Relaxed crystal structures

Ti3Ga (P63/mmc), relaxed in PBE:
{"group": "P6_3/mmc", "cell": {"a": 5.703, "c": 4.648}, "sites": [["Ti", "6h", 0.83, 0.66, 0.25], ["Ga", "2c", "1/3", "2/3", 0.25]]}

Fe3Ga (P63/mmc), relaxed in PBE:
{"group": "P6_3/mmc", "cell": {"a": 5.176, "c": 4.188}, "sites": [["Fe", "6h", 0.8402, 0.6804, 0.25], ["Ga", "2c", "1/3", "2/3", 0.25]]}

RuBe3 (P63/mmc), relaxed in PBE:
{"group": "P6_3/mmc", "cell": {"a": 4.795, "c": 3.759}, "sites": [["Be", "6h", 0.839, 0.678, 0.25], ["Ru", "2c", "1/3", "2/3", 0.25]]}

TcBe3 (P63/mmc), relaxed in PBE:
{"group": "P6_3/mmc", "cell": {"a": 4.774, "c": 3.89}, "sites": [["Be", "6h", 0.8377, 0.6754, 0.25], ["Tc", "2c", "1/3", "2/3", 0.25]]}

FeBe3 (P63/mmc), relaxed in PBE:
{"group": "P6_3/mmc", "cell": {"a": 4.592, "c": 3.682}, "sites": [["Be", "6h", 0.8335, 0.667, 0.25], ["Fe", "2c", "1/3", "2/3", 0.25]]}

FeBe3 (P63/mmc), no spin, relaxed in PBE:
{"group": "P6_3/mmc", "cell": {"a": 4.581, "c": 3.656}, "sites": [["Be", "6h", 0.8331, 0.6662, 0.25], ["Fe", "2c", "1/3", "2/3", 0.25]]}

V3In (P63/mmc), relaxed in PBE:
{"group": "P6_3/mmc", "cell": {"a": 5.706, "c": 4.469}, "sites": [["V", "6h", 0.8516, 0.7032, 0.25], ["In", "2c", "1/3", "2/3", 0.25]]}

V3Si (P63/mmc), relaxed in PBE:
{"group": "P6_3/mmc", "cell": {"a": 5.285, "c": 4.379}, "sites": [["V", "6h", 0.8362, 0.6724, 0.25], ["Si", "2c", "1/3", "2/3", 0.25]]}

RhBe3 (P63/mmc), relaxed in PBE:
{"group": "P6_3/mmc", "cell": {"a": 4.824, "c": 3.743}, "sites": [["Be", "6h", 0.8404, 0.6808, 0.25], ["Rh", "2c", "1/3", "2/3", 0.25]]}
